Relaxed structures: LuBiO4

Films of LuBiO4 were cut with (001) or (010) faces. Each has the bulk's composition, and bare surfaces. Indices refer to the conventional cell of the ordered crystal (P2/c). On the tetragonal axes of the simpler crystal in which Lu and Bi aren't told apart, (001) is of the type {100} and (010) is of the type {100}. The in-plane lattice was held at the bulk's, and all atoms relaxed.

The (001) surface of LuBiO4 (P2/c), 10.8 Å film, relaxed in r2SCAN:
24
Lattice="5.1827 0 0 0 5.411 0 0 0 23.3827" pbc="T T F"
O 1.169 0.017 6.574
O 3.542 2.7 6.575
Bi 2.355 4.064 7.443
Lu 4.947 1.358 7.714
O 1.004 2.979 8.539
O 3.706 5.147 8.541
O 1 0.279 9.327
O 3.713 2.433 9.328
Lu 4.95 4.059 10.278
Bi 2.359 1.352 10.391
O 3.673 0.149 11.383
O 1.045 2.557 11.381
O 3.674 2.854 12.002
O 1.045 5.262 12
Bi 2.36 4.059 12.992
Lu 4.951 1.352 13.105
O 1.006 2.978 14.055
O 3.718 5.132 14.056
O 1.012 0.264 14.841
O 3.714 2.432 14.844
Lu 4.954 4.053 15.669
Bi 2.363 1.347 15.94
O 1.177 2.711 16.808
O 3.549 5.394 16.809

The (001) surface of LuBiO4 (P2/c), 10.8 Å film, relaxed in PBEsol:
24
Lattice="5.1751 0 0 0 5.3896 0 0 0 23.3827" pbc="T T F"
O 1.16 0.006 6.588
O 3.546 2.697 6.589
Bi 2.352 4.046 7.488
Lu 4.94 1.351 7.718
O 1.003 2.94 8.582
O 3.702 5.151 8.584
O 0.995 0.256 9.317
O 3.711 2.444 9.318
Lu 4.943 4.042 10.298
Bi 2.355 1.347 10.386
O 3.675 0.149 11.404
O 1.036 2.546 11.403
O 3.676 2.843 11.98
O 1.037 5.241 11.978
Bi 2.356 4.043 12.997
Lu 4.944 1.347 13.085
O 1.001 2.946 14.065
O 3.716 5.134 14.065
O 1.01 0.238 14.799
O 3.709 2.45 14.801
Lu 4.946 4.039 15.664
Bi 2.359 1.344 15.895
O 1.166 2.693 16.794
O 3.552 5.383 16.795

The (001) surface of LuBiO4 (P2/c), 10.8 Å film, relaxed in HSE06:
24
Lattice="5.1615 0 0 0 5.4133 0 0 0 23.3827" pbc="T T F"
O 1.186 0.009 6.566
O 3.511 2.703 6.565
Bi 2.348 4.063 7.421
Lu 4.929 1.356 7.712
O 1.004 3.002 8.51
O 3.691 5.124 8.512
O 1.009 0.3 9.338
O 3.686 2.412 9.338
Lu 4.93 4.061 10.261
Bi 2.35 1.354 10.398
O 3.647 0.159 11.369
O 1.052 2.549 11.368
O 3.647 2.864 12.015
O 1.052 5.255 12.014
Bi 2.349 4.06 12.985
Lu 4.93 1.352 13.122
O 1.013 3.002 14.045
O 3.69 5.113 14.045
O 1.008 0.289 14.87
O 3.695 2.411 14.872
Lu 4.932 4.057 15.671
Bi 2.351 1.351 15.962
O 1.188 2.71 16.817
O 3.513 5.404 16.817

The (010) surface of LuBiO4 (P2/c), 10.8 Å film, relaxed in r2SCAN:
24
Lattice="5.4051 -0.0169 0 -0.1653 5.1801 0 0 0 23.316" pbc="T T F"
O 0.034 1.432 6.435
O 2.503 3.739 6.435
Bi 3.971 2.577 7.143
Lu 1.351 -0.004 7.631
O 3.038 1.183 8.279
O 4.905 3.971 8.279
O 0.393 1.219 9.32
O 2.144 3.952 9.32
Lu 4.054 -0.013 9.923
Bi 1.269 2.586 10.574
O 2.929 1.404 11.172
O 5.013 3.751 11.172
O 0.227 1.412 12.144
O 2.31 3.759 12.144
Bi 3.971 2.577 12.742
Lu 1.351 -0.004 13.393
O 3.096 1.211 13.996
O 4.846 3.944 13.996
O 0.335 1.192 15.037
O 2.202 3.98 15.037
Lu 4.054 -0.013 15.685
Bi 1.269 2.586 16.173
O 2.737 1.424 16.881
O 5.206 3.731 16.881

The (010) surface of LuBiO4 (P2/c), 10.8 Å film, relaxed in PBEsol:
24
Lattice="5.3861 0.0003 0 -0.1482 5.173 0 0 0 23.316" pbc="T T F"
O 0.024 1.42 6.465
O 2.521 3.753 6.465
Bi 3.965 2.587 7.232
Lu 1.347 0 7.64
O 2.999 1.192 8.358
O 4.932 3.981 8.358
O 0.351 1.224 9.298
O 2.193 3.949 9.298
Lu 4.04 0 9.997
Bi 1.272 2.587 10.538
O 2.856 1.37 11.233
O 5.075 3.803 11.233
O 0.163 1.37 12.083
O 2.382 3.803 12.083
Bi 3.965 2.587 12.778
Lu 1.347 0 13.319
O 3.045 1.224 14.018
O 4.886 3.949 14.018
O 0.305 1.192 14.958
O 2.239 3.981 14.958
Lu 4.04 0 15.676
Bi 1.272 2.587 16.084
O 2.717 1.42 16.851
O 5.214 3.753 16.851

The (010) surface of LuBiO4 (P2/c), 10.8 Å film, relaxed in HSE06:
24
Lattice="5.4127 0.0774 0 -0.0751 5.1611 0 0 0 23.316" pbc="T T F"
O 0.058 1.433 6.4
O 2.573 3.767 6.4
Bi 4.022 2.639 7.122
Lu 1.353 0.019 7.62
O 3.067 1.233 8.201
O 4.976 4.044 8.201
O 0.43 1.239 9.35
O 2.201 3.961 9.35
Lu 4.06 0.058 9.853
Bi 1.316 2.6 10.589
O 3.002 1.483 11.138
O 5.042 3.794 11.138
O 0.296 1.445 12.178
O 2.335 3.755 12.178
Bi 4.022 2.639 12.727
Lu 1.353 0.019 13.463
O 3.137 1.277 13.966
O 4.907 4 13.966
O 0.361 1.194 15.115
O 2.27 4.006 15.115
Lu 4.06 0.058 15.696
Bi 1.316 2.6 16.194
O 2.765 1.472 16.916
O 5.279 3.805 16.916
